Relaxed surfaces of LaIn4 (Cmmm)

Miller indices refer to the conventional cell with roughly a = 4.7 Å, b = 23.7 Å, c = 4.7 Å. A slab's termination, or an adsorbate's site, needn't be the most stable one. Unless it was free, the lattice is the bulk crystal's, which may come from another functional.

A (151) slab (32 In and 8 La atoms), relaxed in r2SCAN+rVV10:
40
Lattice="6.6432 0 0 1.6977 14.5729 0 0 0 24.028" pbc="T T F"
In 1.639 6.678 7.811
In 5.032 6.69 7.806
In 1.771 0.646 7.871
In 4.839 0.678 7.925
La 3.3 3.701 7.945
In 3.321 9.81 7.938
In 6.623 4.076 7.959
La 6.659 9.663 8.023
In 4.932 12.512 7.956
In 1.681 12.724 7.994
In 6.676 7.448 10.505
La 6.654 1.796 10.595
La 3.358 7.726 10.634
In 6.682 13.416 10.646
In 3.33 1.869 10.7
In 1.706 4.743 10.66
In 4.987 4.744 10.654
In 1.67 10.653 10.66
In 3.379 13.446 10.669
In 5.089 10.702 10.788
In 3.311 11.442 13.24
In 3.372 5.701 13.328
In 1.715 2.826 13.374
In 4.996 2.827 13.368
La 6.691 5.775 13.433
In 1.718 8.728 13.382
In 5.021 8.698 13.359
In 6.73 11.491 13.368
La 5.042 14.418 13.394
In 0.026 0.123 13.523
In 6.719 9.42 16.034
La 1.741 12.481 16.005
In 6.722 3.495 16.069
La 3.402 3.87 16.083
In 1.863 6.893 16.103
In 3.468 9.632 16.072
In 5.079 12.333 16.09
In 1.67 0.88 16.222
In 5.064 0.893 16.217
In 4.931 6.924 16.157

A (010) slab (8 In and 2 La atoms), relaxed in r2SCAN+rVV10 with the first 2 atoms held:
10
Lattice="4.7079 0 0 0 4.687 0 0 0 25.1801" pbc="T T F"
La 2.354 0 12.486
In 0 2.344 12.703
In 0 2.344 7.463
In 2.354 0 7.964
In 0 0 10.083
In 2.354 2.344 10.076
In 0 0 14.943
In 2.354 2.344 14.943
In 0 2.344 17.103
La 2.354 0 17.312

A (153) slab (64 In and 16 La atoms), relaxed in r2SCAN+rVV10:
80
Lattice="13.0738 0 0 4.2233 14.2692 0 0 0 25.6589" pbc="T T F"
In 4.973 3.41 7.7
In 3.499 5.984 7.865
In 5.693 13.005 7.91
La 12.634 1.715 7.96
In 10.677 4.656 7.973
In 8.988 7.206 8.048
In 15.39 8.651 8.012
La 7.737 10.322 8.067
In 6.959 1.166 8.173
In 13.454 13.518 8.495
In 5.857 7.614 9.015
In 4.499 10.384 8.969
In 2.179 3.332 9.11
In 7.69 4.517 9.051
In 11.27 9.095 9.052
In 10.518 12.056 9.098
In 9.594 2.194 9.201
La 13.449 6.216 9.165
In 16.171 13.01 9.244
La 3.962 0.453 9.281
La 14.252 10.54 10.505
In 0.93 0.564 10.729
In 12.355 3.425 10.716
In 10.489 6.373 10.664
In 6.776 11.996 10.728
La 4.818 4.873 10.78
In 2.957 7.638 10.887
In 8.728 9.139 10.884
In 6.405 1.916 11.129
In 12.285 13.26 11.3
In 7.641 6.377 11.81
In 9.004 3.576 11.944
La 10.846 0.616 11.982
In 13.008 7.809 12.027
In 11.17 10.431 11.99
In 9.378 13.274 12.016
In 3.195 2.241 12.064
In 1.676 4.939 12.122
La 5.684 9.143 12.133
In 3.903 12.025 12.086
La 11.614 5.126 13.526
In 15.621 9.33 13.537
In 7.919 0.995 13.643
In 13.394 2.244 13.573
In 4.289 6.46 13.632
In 14.102 12.029 13.595
In 6.127 3.838 13.669
In 8.293 10.693 13.715
La 6.451 13.653 13.677
In 9.656 7.892 13.849
In 5.012 1.009 14.358
In 10.892 12.353 14.53
In 8.569 5.131 14.775
In 14.34 6.631 14.772
In 10.521 2.273 14.931
La 12.479 9.396 14.879
In 4.942 10.844 14.943
In 16.367 13.705 14.93
In 6.809 7.896 14.995
La 3.045 3.729 15.153
In 1.126 1.259 16.415
La 13.335 13.816 16.378
La 3.848 8.053 16.494
In 15.118 10.937 16.549
In 7.703 12.075 16.457
In 6.779 2.213 16.561
In 6.027 5.174 16.607
In 11.44 6.655 16.644
In 9.607 9.752 16.608
In 12.798 3.885 16.689
In 3.843 0.751 17.164
In 10.338 13.103 17.486
La 9.56 3.947 17.592
In 1.907 5.618 17.647
In 8.309 7.063 17.611
In 11.604 1.264 17.749
In 6.62 9.614 17.686
La 4.663 12.555 17.699
In 13.798 8.285 17.794
In 12.324 10.86 17.959

A (171) slab (40 In and 10 La atoms), relaxed in r2SCAN+rVV10:
50
Lattice="6.6432 0 0 -1.6091 16.6903 0 0 0 27.2572" pbc="T T F"
In 5.073 4.673 8.105
In 1.464 4.557 8.164
La 0.038 7.608 8.431
In 3.36 7.838 8.467
In 4.969 10.464 8.842
In 1.754 10.465 8.858
La 3.329 13.393 9.48
In 0.004 13.716 9.531
In 1.699 16.338 9.704
In 4.994 16.424 9.887
In 1.748 2.201 10.106
In 4.957 2.31 10.146
La 3.311 5.2 10.783
In -0.007 5.438 10.914
In 1.703 8.175 11.265
In 5.008 8.181 11.261
In 3.37 10.887 11.632
La 0.056 11.121 11.745
In 4.939 13.918 12.266
In 1.753 14.052 12.355
In 1.661 0 12.639
In 3.392 16.687 12.629
La 0.034 2.885 13.086
In 3.348 2.892 13.172
In 1.698 5.784 13.629
In 5.019 5.784 13.629
In 0.047 8.676 14.086
La 3.362 8.683 14.171
In 1.734 11.568 14.618
In 5.038 11.571 14.628
In 0.033 14.207 14.902
In 3.49 14.34 14.991
La 3.34 0.447 15.512
In 0.025 0.681 15.625
In 1.693 3.393 15.992
In 5.031 3.387 15.997
In 3.403 6.13 16.343
La 0.084 6.368 16.474
In 5.081 9.258 17.111
In 1.647 9.367 17.151
In 3.435 11.834 17.37
In 0.087 11.921 17.553
In 1.783 14.542 17.726
La 5.101 14.865 17.778
In 1.641 1.103 18.399
In 5.07 1.104 18.415
In 0.035 3.73 18.79
La 3.357 3.96 18.826
In 1.932 7.012 19.093
In 4.965 6.895 19.152

A (191) slab (48 In and 12 La atoms), relaxed in r2SCAN+rVV10:
60
Lattice="6.6432 0 0 1.7272 19.1528 0 0 0 29.5461" pbc="T T F"
In 5.29 8.823 8.005
In 2.526 7.858 8.674
La 3.355 11.5 8.866
In 6.687 11.878 9.041
In 1.74 14.387 9.617
In 5.049 14.359 9.623
In 4.858 6.25 9.801
In 1.087 5.68 10.236
La 6.661 17.156 10.578
In 3.334 17.454 10.664
La 6.832 8.968 10.9
In 3.351 0.9 11.032
In 3.528 9.193 11.175
In 6.552 0.988 11.287
In 5.071 3.68 11.612
In 1.869 3.306 11.844
In 1.769 11.813 11.78
In 5.083 11.79 11.793
In 6.757 14.418 12.433
La 3.44 14.612 12.65
La 3.302 6.282 12.826
In 6.622 6.487 13.051
In 1.632 17.281 13.405
In 5.073 17.463 13.494
In 5.089 9.139 13.816
In 1.777 9.157 13.802
In 1.557 0.811 14.048
In 4.923 0.84 13.961
In 3.452 11.92 14.694
La 6.593 3.622 14.769
La 6.782 11.931 14.777
In 3.28 3.633 14.852
In 5.175 14.742 15.498
In 1.809 14.714 15.586
In 1.643 6.414 15.73
In 4.954 6.396 15.744
In 3.386 17.243 16.052
In 6.827 17.425 16.141
In 6.753 9.066 16.495
La 3.43 9.271 16.72
La 3.292 0.941 16.896
In 6.618 1.136 17.113
In 4.862 12.247 17.702
In 4.963 3.74 17.766
In 1.649 3.763 17.753
In 1.66 11.873 17.934
In 6.823 14.565 18.259
In 3.204 6.36 18.371
In 3.381 14.653 18.514
La 6.543 6.585 18.646
In 5.125 17.252 18.882
La 1.798 17.55 18.968
In 5.645 9.873 19.31
In 1.874 9.303 19.745
In 1.683 1.194 19.923
In 4.992 1.167 19.93
In 6.688 3.675 20.505
La 3.377 4.053 20.68
In 4.206 7.695 20.872
In 1.442 6.731 21.541

A (191) slab (72 In and 18 La atoms), relaxed in r2SCAN+rVV10:
90
Lattice="6.6432 0 0 1.7272 19.1528 0 0 0 35.7767" pbc="T T F"
In 5.211 8.76 8.022
In 2.452 7.833 8.707
La 3.316 11.494 8.825
In 6.638 11.871 8.98
In 1.681 14.368 9.576
In 5.029 14.382 9.563
In 4.783 6.242 9.877
In 1.032 5.691 10.351
La 6.677 17.191 10.595
In 3.346 17.538 10.702
La 6.765 8.969 10.898
In 3.371 0.949 11.094
In 3.454 9.222 11.203
In 6.551 1.034 11.311
In 5.059 3.7 11.748
In 1.705 11.832 11.72
In 5.039 11.828 11.709
In 1.858 3.328 11.952
In 6.685 14.456 12.387
La 3.369 14.646 12.579
La 3.273 6.319 12.911
In 6.6 6.541 13.175
In 1.635 17.392 13.452
In 5.06 17.475 13.496
In 1.691 9.178 13.814
In 5.034 9.163 13.823
In 4.926 0.917 14.023
In 1.602 0.9 14.097
In 3.351 11.886 14.521
La 6.673 11.959 14.695
La 6.621 3.698 14.908
In 3.306 3.762 15.006
In 5.052 14.768 15.443
In 1.721 14.784 15.505
In 1.679 6.493 15.849
In 4.954 6.493 15.856
In 3.381 17.394 16.089
In 6.733 17.491 16.194
In 6.656 9.223 16.621
La 3.325 9.317 16.722
La 3.337 1.088 17.005
In 6.658 1.194 17.102
In 1.71 12.108 17.57
In 5.021 12.155 17.642
In 1.683 3.888 17.888
In 5.005 3.888 17.888
In 6.715 14.774 18.135
In 3.383 14.822 18.207
In 3.351 6.582 18.675
La 6.672 6.689 18.771
La 1.768 17.612 19.055
In 5.08 17.706 19.155
In 5.003 9.439 19.582
In 1.712 9.536 19.688
In 1.687 1.283 19.927
In 5.055 1.283 19.921
In 3.372 12.145 20.271
In 6.685 12.161 20.334
In 6.703 4.014 20.77
La 3.388 4.078 20.869
La 5.064 14.97 21.082
In 1.742 15.043 21.256
In 1.764 6.877 21.68
In 5.083 6.859 21.754
In 3.403 17.752 21.963
In 6.702 17.766 21.954
In 3.458 9.537 22.325
In 6.676 9.454 22.28
In 3.409 1.236 22.601
La 6.736 1.458 22.865
La 1.724 12.283 23.197
In 5.051 12.473 23.389
In 1.508 4.448 23.825
In 4.95 4.076 24.028
In 3.389 15.097 24.057
In 6.698 15.101 24.068
In 3.458 6.742 24.465
In 1.64 17.708 24.574
In 6.638 6.828 24.683
La 4.971 17.96 24.878
In 1.747 9.391 25.075
La 5.06 9.739 25.182
In 2.334 2.085 25.426
In 5.226 1.535 25.9
In 6.707 12.547 26.214
In 3.412 12.561 26.2
In 5.098 15.058 26.796
La 1.777 15.436 26.951
In 2.641 19.096 27.07
In 6.525 18.169 27.754

A (131) slab (64 In and 16 La atoms), relaxed in r2SCAN+rVV10:
80
Lattice="6.6432 0 0 3.3659 25.9414 0 0 0 27.907" pbc="T T F"
In 1.565 0.443 7.81
In 5.08 0.443 7.793
In 6.67 23.958 8.121
La 3.349 23.43 8.322
La 4.923 10.616 8.645
In 1.598 10.671 8.629
In 4.862 20.517 9.046
In 8.423 20.499 9
In 3.376 7.799 9.321
In 6.483 7.857 9.376
In 3.332 2.17 9.545
In 4.788 5.095 9.733
In 1.573 5.385 9.745
In 3.198 17.885 9.709
In 6.63 18.1 9.658
La 6.656 2.342 10.138
In 8.246 15.153 10.185
La 4.956 15.175 10.386
In 5 25.218 10.698
In 8.337 25.232 10.676
In 3.269 12.327 10.888
In 6.62 12.313 10.909
La 6.671 22.351 11.3
In 3.352 22.458 11.424
La 1.643 9.445 11.81
In 4.96 9.628 11.802
In 4.989 19.488 12.079
In 8.323 19.516 12.097
In 3.36 6.619 12.311
In 6.61 6.608 12.326
In 1.65 3.918 12.621
In 5.057 3.944 12.749
In 6.655 16.803 12.698
In 3.41 16.868 12.85
In 6.631 0.755 13.015
La 3.311 1.01 13.01
In 4.966 13.759 13.375
La 8.287 13.929 13.395
In 5.043 23.993 13.77
In 8.329 23.997 13.76
In 3.319 11.087 14.147
In 6.604 11.091 14.137
La 3.361 21.155 14.512
In 6.682 21.326 14.532
La 4.97 8.133 14.897
In 1.651 8.388 14.892
In 8.238 18.216 15.057
In 3.225 5.199 15.157
In 4.993 18.282 15.209
In 6.632 5.225 15.286
In 1.672 2.535 15.581
In 4.922 2.524 15.596
In 3.325 15.569 15.81
In 6.659 15.597 15.828
In 6.688 25.456 16.105
La 3.362 25.639 16.096
In 1.652 12.626 16.483
La 4.977 12.733 16.607
In 5.028 22.771 16.998
In 8.379 22.758 17.019
In 3.311 9.853 17.231
In 6.648 9.867 17.209
La 6.692 19.91 17.521
In 3.401 19.931 17.722
La 1.626 6.801 17.769
In 6.709 3.758 18.162
In 3.494 4.048 18.174
In 5.018 16.984 18.249
In 8.45 17.2 18.198
In 4.95 6.973 18.362
In 1.799 1.287 18.531
In 4.906 1.344 18.586
In 3.224 14.585 18.907
In 6.786 14.567 18.861
In 3.406 24.414 19.278
La 6.725 24.469 19.262
La 1.656 11.654 19.585
In 4.978 11.127 19.786
In 3.201 8.7 20.114
In 6.716 8.7 20.097

A (261) slab (48 In and 12 La atoms), relaxed in r2SCAN+rVV10 with the first 23 atoms held:
60
Lattice="10.4898 0 0 3.1694 13.5366 0 0 0 26.4789" pbc="T T F"
In 10.509 11.082 11.215
In 2.113 8.205 11.542
In 4.207 5.782 11.63
La 6.301 3.137 11.835
In 8.396 0.49 12.041
La 3.169 11.38 12.247
In 7.358 6.312 12.54
In 5.264 8.735 12.452
In 9.452 3.435 12.867
In 1.056 0.981 12.971
In 6.32 12.063 13.076
In 8.414 9.186 13.403
In 10.509 6.763 13.491
La 2.113 4.117 13.696
In 4.207 1.471 13.902
La 9.471 12.361 14.108
In 11.565 9.716 14.313
In 3.169 7.292 14.401
In 5.264 4.416 14.728
In 7.358 1.961 14.832
In 12.621 13.043 14.937
In 4.226 10.167 15.264
In 6.32 7.743 15.352
In 10.516 6.025 8.017
La 4.199 1.199 8.228
In 2.273 3.972 8.205
In 9.545 12.157 8.38
La 11.43 9.351 8.595
In 5.169 4.419 8.849
In 3.18 6.88 8.78
In 7.414 1.385 9.061
In 12.553 12.507 9.177
In 4.198 9.885 9.336
In 6.276 7.18 9.548
In 8.305 4.712 9.622
La 10.515 2.165 9.974
In 5.227 12.987 10.064
La 7.359 10.359 10.368
In 9.41 7.693 10.561
In 11.531 5.317 10.84
In 3.158 2.464 11.011
In 8.417 13.517 11.097
La 8.417 5.169 15.513
In 10.454 2.44 15.655
La 5.291 13.339 16.023
In 7.44 10.731 16.24
In 9.533 8.382 16.358
In 11.532 5.456 16.736
In 5.267 0.62 16.86
In 3.239 3.018 16.901
In 10.677 11.139 17.087
In 2.042 8.58 17.189
La 4.291 6.185 17.388
In 6.279 3.424 17.653
La 8.453 0.766 17.798
In 3.087 11.505 17.875
In 5.364 9.524 18.054
In 7.449 7.083 18.22
In 9.383 3.941 18.38
In 1.03 1.836 18.501

A (152) slab (48 In and 12 La atoms), relaxed in r2SCAN+rVV10 with the first 20 atoms held:
60
Lattice="10.5178 0 0 0.0186 13.0738 0 0 0 26.3307" pbc="T T F"
In 6.322 1.262 11.715
La 8.429 3.916 11.731
In 2.126 8.99 11.663
La 4.233 11.683 11.698
In 0.019 6.609 11.766
In 1.063 3.296 12.605
In 5.278 8.61 12.642
In 9.474 0.842 12.675
In 3.17 6.147 12.709
In 7.385 11.461 12.746
In 2.107 0.421 13.636
In 8.429 8.148 13.585
La 0.019 10.841 13.619
La 4.215 3.074 13.653
In 6.322 5.767 13.687
In 7.366 2.455 14.527
In 5.259 0 14.597
In 9.474 5.305 14.63
In 1.063 7.769 14.564
In 3.17 10.619 14.667
La 2.06 0.352 7.948
In 4.317 2.936 7.91
In 8.446 8.403 8.013
In 0.078 10.598 7.97
La 6.245 5.73 8.053
In 7.313 2.566 8.745
In 5.278 0.209 8.791
In 9.464 5.31 8.752
In 0.959 7.784 8.806
In 2.971 10.323 8.812
In 10.45 2.222 9.618
In 6.293 9.833 9.605
La 2.149 4.799 9.791
In 4.141 7.639 9.766
La 8.429 12.553 9.773
In 3.164 1.716 10.719
In 5.283 4.11 10.692
In 7.42 7.021 10.786
In 9.45 9.486 10.787
In 1.054 12.284 10.791
In 1.949 5.037 15.354
In 4.224 7.252 15.508
La 6.331 9.945 15.455
In 8.38 12.657 15.485
La 0.069 2.211 15.645
In 3.104 0.96 16.493
In 5.792 4.562 16.473
In 7.518 7.029 16.639
In 9.405 9.694 16.803
In 0.967 12.085 16.809
La 2.113 9.058 17.415
La 6.275 1.409 17.47
In 8.549 4.174 17.511
In 10.451 6.495 17.486
In 3.281 3.499 17.566
In 4.237 11.599 17.673
In 9.346 0.492 18.286
In 7.279 11.401 18.285
In 3.078 6.169 18.376
In 5.373 8.507 18.363

A (191) slab (48 In and 12 La atoms), relaxed in r2SCAN+rVV10:
60
Lattice="6.6432 0 0 1.7272 19.1528 0 0 0 27.7515" pbc="T T F"
In 4.998 9.396 8.04
La 1.688 17.83 7.992
In 5.017 18.182 8.109
In 1.689 9.921 8.438
In 4.935 1.512 8.723
In 1.603 1.501 8.752
In 3.458 12.302 9.134
In 6.5 12.253 9.165
In 6.528 4.221 9.51
La 3.21 4.296 9.688
In 1.682 15.057 9.8
In 1.513 7.172 9.914
La 5.014 15.173 9.88
In 4.983 7.138 10.294
In 3.322 17.974 10.81
In 6.714 17.989 10.807
In 6.635 9.707 11.098
In 3.42 9.787 11.091
In 3.298 1.471 11.496
La 6.626 1.642 11.832
La 1.674 12.492 12.056
In 4.995 12.632 12.133
In 4.948 4.435 12.426
In 1.749 4.451 12.666
In 3.355 15.328 12.775
In 6.71 15.335 12.759
In 3.303 7.081 12.96
In 6.667 7.104 13.055
In 1.728 18.032 13.664
La 5.051 18.112 13.716
La 4.988 9.825 14.035
In 1.667 9.905 14.087
In 1.644 1.68 14.697
In 5.009 1.703 14.792
In 3.328 12.602 14.993
In 6.684 12.609 14.977
In 6.562 4.333 15.086
In 3.364 4.349 15.325
In 5.044 15.305 15.619
La 1.721 15.445 15.695
La 1.685 7.142 15.92
In 5.013 7.313 16.255
In 6.619 18.149 16.66
In 3.404 18.229 16.653
In 3.325 9.947 16.945
In 6.717 9.962 16.942
In 3.329 1.646 17.457
In 0.155 1.612 17.838
La 5.025 12.764 17.872
In 1.713 12.88 17.952
La 5.102 4.488 18.063
In 1.783 4.563 18.242
In 6.581 15.635 18.617
In 3.539 15.684 18.586
In 3.376 7.272 19.029
In 6.708 7.283 18.999
In 1.706 18.015 19.313
In 5.022 9.755 19.643
In 5.041 18.541 19.711
La 1.707 10.107 19.76

A (2 10 1) slab (56 In and 14 La atoms), relaxed in r2SCAN+rVV10 with the first 25 atoms held:
70
Lattice="10.4898 0 0 5.2823 15.9386 0 0 0 26.8126" pbc="T T F"
In 7.358 6.471 11.742
In 5.245 0 11.826
La 6.301 3.219 11.798
In 8.414 9.467 11.91
La 9.471 12.719 11.854
In 12.621 13.576 12.501
In 8.396 0.694 12.616
In 10.509 7.132 12.562
In 9.452 3.75 12.731
In 11.565 10.195 12.67
In 3.169 7.859 13.322
In 1.056 1.388 13.406
La 2.113 4.607 13.379
La 5.282 14.107 13.434
In 4.226 10.856 13.49
In 6.32 8.52 14.142
In 8.433 14.964 14.081
In 4.207 2.082 14.197
In 5.264 5.139 14.312
In 7.377 11.583 14.251
In 9.471 9.247 14.903
In 7.358 2.776 14.987
La 8.414 5.996 14.959
La 11.584 15.495 15.015
In 10.527 12.244 15.071
In 6.359 3.285 8.031
In 5.429 12.509 8.018
In 6.44 15.413 8.033
In 8.419 13.156 8.622
La 4.227 0.55 8.691
In 6.251 6.435 8.755
La 7.27 9.891 8.795
In 3.499 3.961 9.021
In 9.484 7.52 9.428
In 10.524 10.604 9.399
In 11.586 13.889 9.4
In 7.426 0.833 9.571
In 8.619 4.548 9.635
In 14.694 14.548 9.927
In 11.493 5.252 10.124
La 10.589 1.906 10.183
In 12.535 8.124 10.209
La 13.676 11.315 10.288
In 6.339 12.203 10.983
In 7.362 15.186 10.996
In 5.227 8.775 11.051
In 4.304 5.886 11.208
In 3.162 2.155 11.343
In 9.433 0.583 15.486
In 13.59 12.826 15.641
In 10.435 3.463 15.719
In 12.636 9.924 15.795
In 11.56 6.272 16.15
La 4.193 7.378 16.482
La 2.024 0.895 16.638
In 5.331 10.573 16.602
In 6.418 13.456 16.674
In 3.268 4.167 16.833
In 5.216 1.917 17.235
In 9.276 14.176 17.181
In 6.265 4.846 17.428
In 8.384 11.185 17.381
In 7.28 8.046 17.474
In 14.461 14.754 17.837
La 10.506 8.779 17.977
La 8.371 2.244 18.135
In 11.603 12.214 18.067
In 9.274 5.603 18.265
In 11.409 3.457 18.613
In 11.594 15.368 18.753

A (281) slab (56 In and 14 La atoms), relaxed in r2SCAN+rVV10 with the first 27 atoms held:
70
Lattice="10.4898 0 0 -1.0191 14.6361 0 0 0 27.4429" pbc="T T F"
La 3.169 11.433 11.558
In 4.207 5.801 11.658
In 5.245 0 11.878
In 5.264 8.835 12.097
La 6.301 3.204 12.198
In 6.32 12.215 12.293
In 7.358 6.442 12.493
In 8.396 0.605 12.738
In 8.414 9.403 12.984
In 9.452 3.631 13.183
La 9.471 12.642 13.279
In 0.019 7.01 13.379
In 1.056 1.209 13.599
In 1.075 10.044 13.818
La 2.113 4.413 13.919
In 2.132 13.424 14.015
In 3.169 7.652 14.214
In 4.207 1.814 14.459
In 4.226 10.612 14.705
In 5.264 4.84 14.904
La 5.282 13.851 15
In 6.32 8.22 15.1
In 7.358 2.419 15.32
In 7.377 11.254 15.54
La 8.414 5.622 15.64
In 8.433 14.633 15.736
In 9.471 8.861 15.935
In 0.087 5.623 8.031
La 1.047 8.958 8.282
In 2.395 12.047 8.264
In 0.165 14.133 8.274
In 2.266 3.556 8.435
In 3.184 6.501 8.734
La 4.183 0.772 8.784
In 4.294 9.48 8.929
In 5.185 4.073 9.054
In 5.324 12.791 9.227
In 6.293 6.908 9.43
In 7.331 1.093 9.701
In 8.389 4.586 9.925
La 7.383 10.154 9.934
In 8.269 13.402 9.907
In 0.028 11.315 10.334
La 0.012 1.993 10.413
In 9.464 7.581 10.372
In 1.045 5.247 10.934
In 1.174 14.093 11.141
In 2.108 8.208 11.325
In 3.157 2.514 11.403
In -0.001 3.042 16.185
In 0.05 11.792 16.253
In 1.056 5.994 16.609
La 2.107 0.41 16.753
In 2.144 9.501 16.811
In 3.233 3.655 17.327
La 4.218 6.912 17.323
In 3.259 12.523 17.334
In 5.235 1.348 17.487
In 5.313 10.149 17.757
In 6.295 4.245 17.978
In 6.423 12.976 18.127
In 7.376 7.572 18.265
La 8.41 1.637 18.391
In 8.405 10.562 18.509
In 9.336 13.518 18.711
In 9.487 4.938 18.82
La 0.143 8.14 18.993
In 0.991 2.662 19.116
In 1.056 11.494 19.144
In 2.045 5.491 19.507

A (192) slab (56 In and 14 La atoms), relaxed in r2SCAN+rVV10 with the first 25 atoms held:
70
Lattice="10.5178 0 0 -2.07 15.2494 0 0 0 26.9222" pbc="T T F"
In 5.259 3.827 11.66
La 6.303 0.615 11.8
In 5.278 12.652 11.939
La 6.322 9.439 12.078
In 7.366 6.227 12.217
In 8.411 3.212 12.512
In 7.385 15.045 12.49
In 8.429 12.002 12.763
In 0 5.543 13.013
In -1.044 8.96 13.036
In 1.044 2.528 13.308
La 0.019 14.566 13.448
In 1.063 11.353 13.586
La 2.107 8.14 13.725
In 3.152 4.929 13.865
In 3.17 13.746 14.137
In 4.196 1.914 14.16
In 4.215 10.703 14.41
In 6.303 4.244 14.661
In 5.259 7.661 14.683
In 7.348 1.229 14.956
La 6.322 13.267 15.095
In 7.366 10.054 15.234
La 8.411 6.841 15.373
In 9.455 3.63 15.512
In 2.193 0.685 7.957
In 1.113 13.046 8.194
In 3.119 6.332 8.328
In 5.207 0.035 8.595
La 4.125 3.257 8.572
In 2.428 9.188 8.648
In 5.416 8.8 8.838
La 4.196 12.042 8.825
In 6.307 5.87 9.139
In 7.318 2.686 9.259
In 6.343 14.639 9.405
In 7.369 11.706 9.694
In 9.345 5.106 9.83
In 8.425 8.041 9.802
In -1.109 13.998 9.993
La -0.006 1.989 10.192
La -0.01 10.746 10.427
In 0.822 7.467 10.532
In 3.145 1.068 10.876
In 2.092 4.604 10.878
In 2.133 13.33 11.113
In 4.21 6.898 11.328
In 3.174 10.324 11.442
In -0.02 0.588 15.832
In -1.045 12.431 15.765
In -0.076 9.428 15.967
In 2.107 2.883 16.313
In 1.083 6.608 16.566
In 1.278 15.232 16.65
La 2.126 11.945 16.785
La 4.198 5.487 16.926
In 3.31 8.707 17.134
In 5.326 2.362 17.336
In 4.21 14.664 17.375
In 5.311 11.014 17.484
In 6.273 8.058 17.781
In 7.344 4.788 17.927
In 8.386 1.62 18.014
In 7.263 13.937 18.298
La 8.469 10.655 18.366
La 0.015 4.244 18.548
In 9.27 7.362 18.627
In -0.289 13.535 18.592
In 1.041 1.161 18.834
In 0.974 9.427 18.821

A (133) slab (64 In and 16 La atoms), relaxed in r2SCAN+rVV10:
80
Lattice="13.9027 0 0 6.7286 13.0376 0 0 0 26.9814" pbc="T T F"
In 13.777 4.754 7.547
In 14.386 11.46 8.11
In 11.56 6.434 8.312
La 11.27 12.424 8.261
In 16.353 6.261 8.443
In 7.952 12.912 8.521
La 11.872 0.77 8.667
In 8.861 7.42 8.775
In 8.469 1.182 9.107
In 4.58 8.24 9.161
In 15.424 8.955 9.269
In 12.137 9.275 9.298
In 5.612 2.42 9.352
La 2.103 3.015 9.526
In 9.118 10.289 9.635
In 6.009 10.935 9.792
In 12.651 3.635 10.007
In 5.792 5.31 10.003
La 9.319 4.354 10.092
In 16.674 11.551 10.202
In 13.203 12.592 10.875
La 13.667 6.689 11.002
In 3.177 0.188 11.055
In 13.92 0.93 11.276
In 16.85 5.739 11.38
In 10.392 7.331 11.447
La 7.074 8.124 11.46
In 10.795 1.734 11.624
In 7.295 2.415 11.963
In 17.558 8.748 12.097
In 14.536 9.848 12.127
In 4.242 3.006 12.177
La 11.194 10.44 12.444
In 14.539 3.766 12.507
In 7.925 11.205 12.58
In 11.496 4.652 12.766
In 8.325 5.406 13.033
La 18.579 11.88 12.952
In 15.308 12.74 13.057
In 5.227 5.905 13.232
In 15.405 7.133 13.749
In 5.324 0.297 13.924
In 12.306 7.631 13.948
La 2.052 1.158 14.03
In 9.135 8.385 14.216
In 12.706 1.833 14.402
La 9.437 2.597 14.537
In 6.092 9.271 14.475
In 16.39 10.031 14.804
In 6.095 3.19 14.855
In 3.073 4.289 14.885
In 13.337 10.622 15.019
In 9.836 11.304 15.357
La 13.557 4.913 15.521
In 10.239 5.706 15.534
In 3.782 7.299 15.601
In 6.711 12.108 15.705
In 17.454 12.849 15.927
La 6.964 6.349 15.979
In 7.428 0.446 16.106
In 3.957 1.486 16.779
La 11.313 8.684 16.89
In 14.84 7.728 16.978
In 7.981 9.402 16.974
In 14.622 2.103 17.189
In 11.513 2.749 17.347
La 18.528 10.023 17.455
In 15.019 10.618 17.63
In 8.494 3.763 17.683
In 5.207 4.083 17.712
In 16.051 4.798 17.821
In 12.162 11.856 17.875
In 11.771 5.617 18.207
La 8.76 12.268 18.315
In 12.679 0.126 18.46
In 4.278 6.777 18.539
La 9.361 0.614 18.721
In 9.071 6.603 18.669
In 6.245 1.577 18.871
In 6.854 8.284 19.435
